Relaxed point defects in BiBa3O5 (P21)

Each is one defect in a periodic cell, named by the atoms that it adds and removes. Nearby atoms may have rearranged, and its site needn't be the most stable one. Unless it was free, the lattice is the bulk crystal's, which may come from another functional.

One Ba vacancy (Ba23Bi8O40), relaxed in r2SCAN+rVV10:
71
Lattice="6.18 -6.0405 0.0133 6.18 6.0405 0.0133 -12.3524 0 18.755" pbc="T T T"
Ba 4.643 -3.019 0.017
Ba 7.728 -0.027 0.025
Ba 4.634 2.988 0.018
O 4.276 -0.131 0.137
O 6.131 1.46 1.848
O 6.163 -4.583 1.862
O 6.135 -1.507 1.982
O 6.151 4.537 1.996
Bi 7.708 -3.042 2.237
Bi 4.631 -0.029 2.216
Bi 10.823 -0.007 2.228
O 9.31 1.477 2.243
Bi 7.736 3 2.238
O 9.286 -1.488 2.373
O 3.12 1.458 2.353
O 3.123 -1.495 2.549
Ba 4.708 2.952 4.148
O 1.285 -3.204 4.35
Ba 4.676 -3.022 4.312
Ba 1.483 0.043 4.254
Ba 7.692 -0.002 4.292
O -1.285 0.077 4.308
O 4.96 0.077 4.306
O 1.233 2.899 4.353
O 4.263 3.053 6.553
O 4.221 -2.599 6.713
O 1.759 -0.1 6.799
O 1.909 5.76 6.772
Ba 1.701 -2.81 6.952
Ba -1.687 -0.413 6.962
Ba 4.428 0.098 6.997
Ba 1.737 3.062 6.968
Ba -4.787 0.178 9.341
O 1.929 -3.34 9.391
O 5.065 -0.335 9.412
Ba 1.247 0.128 9.433
O -1.273 0.262 9.36
O 1.185 2.642 9.424
Ba -1.487 3.001 9.381
Ba -1.714 -5.632 11.753
Ba -4.474 -2.856 11.823
Ba -1.763 -0.09 11.821
Ba -4.422 3.132 11.83
O -4.364 -0.193 11.98
O 1.914 -0.188 12.021
O -1.937 2.634 12.092
O -1.972 -3.04 12.243
O -7.386 0.02 14.357
O -4.922 -3.069 14.481
Ba -4.685 0.021 14.513
O -1.254 0.012 14.503
Ba 1.51 0.029 14.524
O -4.885 2.918 14.482
Ba -1.498 2.999 14.496
Ba -1.478 -3.012 14.629
O -3.149 4.52 16.292
O -3.126 -4.504 16.424
O -3.105 -1.482 16.385
Bi -7.703 -0.019 16.503
O -3.043 1.519 16.466
Bi -4.633 -3.026 16.574
Bi -1.53 -0.005 16.596
Bi -4.612 3.015 16.576
O -6.126 -1.551 16.828
O -6.179 4.518 16.809
O -6.172 -4.549 16.882
O -6.105 1.528 16.892
O -4.339 -3.001 18.687
O -4.314 3.12 18.681
O -1.806 -0.091 18.75
Ba -10.803 -0.015 18.752
